Relaxed crystal structures

K2Sn(BO3)2 (R-3m), relaxed in r2SCAN:
{"group": "R-3m", "cell": {"a": 5.202, "c": 17.602}, "sites": [["K", "6c", 0, 0, 0.2075], ["Sn", "3a", 0, 0, 0], ["B", "6c", 0, 0, 0.4005], ["O", "18h", 0.1528, 0.8472, 0.596]]}

K2Pb(CO3)2 (R-3m), relaxed in r2SCAN:
{"group": "R-3m", "cell": {"a": 5.434, "c": 19.517}, "sites": [["K", "6c", 0, 0, 0.2022], ["Pb", "3a", 0, 0, 0], ["C", "6c", 0, 0, 0.4203], ["O", "18h", 0.1371, 0.8629, 0.579]]}

K2Hg(SO3)2 (R-3m), relaxed in r2SCAN:
{"group": "R-3m", "cell": {"a": 5.713, "c": 27.425}, "sites": [["K", "6c", 0, 0, 0.2082], ["Hg", "3a", 0, 0, 0], ["S", "6c", 0, 0, 0.0882], ["O", "18h", 0.1422, 0.8578, 0.1041]]}

K2B2TeO6 (R-3m), relaxed in r2SCAN:
{"group": "R-3m", "cell": {"a": 5.309, "c": 18.029}, "sites": [["K", "6c", 0, 0, 0.2067], ["Te", "3a", 0, 0, 0], ["B", "6c", 0, 0, 0.406], ["O", "18h", 0.1501, 0.8499, 0.5911]]}

K2Mg(TeO3)2 (R-3m), relaxed in r2SCANh:
{"group": "R-3m", "cell": {"a": 5.799, "c": 18.77}, "sites": [["K", "6c", 0, 0, 0.1834], ["Mg", "3a", 0, 0, 0], ["Te", "6c", 0, 0, 0.3619], ["O", "18h", 0.1665, 0.8335, 0.5952]]}

K2ZrAs2O6 (R-3m), relaxed in r2SCANh:
{"group": "R-3m", "cell": {"a": 5.648, "c": 18.678}, "sites": [["K", "6c", 0, 0, 0.1934], ["Zr", "3a", 0, 0, 0], ["As", "6c", 0, 0, 0.3627], ["O", "18h", 0.1628, 0.8372, 0.5963]]}

K2Cd(TeO3)2 (R-3m), relaxed in r2SCANh:
{"group": "R-3m", "cell": {"a": 5.959, "c": 19.102}, "sites": [["K", "6c", 0, 0, 0.1865], ["Cd", "3a", 0, 0, 0], ["Te", "6c", 0, 0, 0.37], ["O", "18h", 0.1616, 0.8384, 0.5877]]}

K2Cd(TeO3)2 (R-3m), relaxed in r2SCAN:
{"group": "R-3m", "cell": {"a": 5.967, "c": 19.152}, "sites": [["K", "6c", 0, 0, 0.1869], ["Cd", "3a", 0, 0, 0], ["Te", "6c", 0, 0, 0.3702], ["O", "18h", 0.162, 0.838, 0.5872]]}

K2Zn(TeO3)2 (R-3m), relaxed in r2SCAN:
{"group": "R-3m", "cell": {"a": 5.801, "c": 18.841}, "sites": [["K", "6c", 0, 0, 0.184], ["Zn", "3a", 0, 0, 0], ["Te", "6c", 0, 0, 0.3624], ["O", "18h", 0.1668, 0.8332, 0.5939]]}

K2HfAs2O6 (R-3m), relaxed in r2SCANh:
{"group": "R-3m", "cell": {"a": 5.627, "c": 18.665}, "sites": [["K", "6c", 0, 0, 0.1932], ["Hf", "3a", 0, 0, 0], ["As", "6c", 0, 0, 0.3621], ["O", "18h", 0.1633, 0.8367, 0.5968]]}

K2ThAs2O6 (R-3m), relaxed in r2SCANh:
{"group": "R-3m", "cell": {"a": 5.834, "c": 19.318}, "sites": [["K", "6c", 0, 0, 0.1972], ["Th", "3a", 0, 0, 0], ["As", "6c", 0, 0, 0.373], ["O", "18h", 0.1571, 0.8429, 0.5882]]}

K2HfAs2O6 (R-3m), relaxed in r2SCAN:
{"group": "R-3m", "cell": {"a": 5.64, "c": 18.688}, "sites": [["K", "6c", 0, 0, 0.1933], ["Hf", "3a", 0, 0, 0], ["As", "6c", 0, 0, 0.362], ["O", "18h", 0.1637, 0.8363, 0.5966]]}
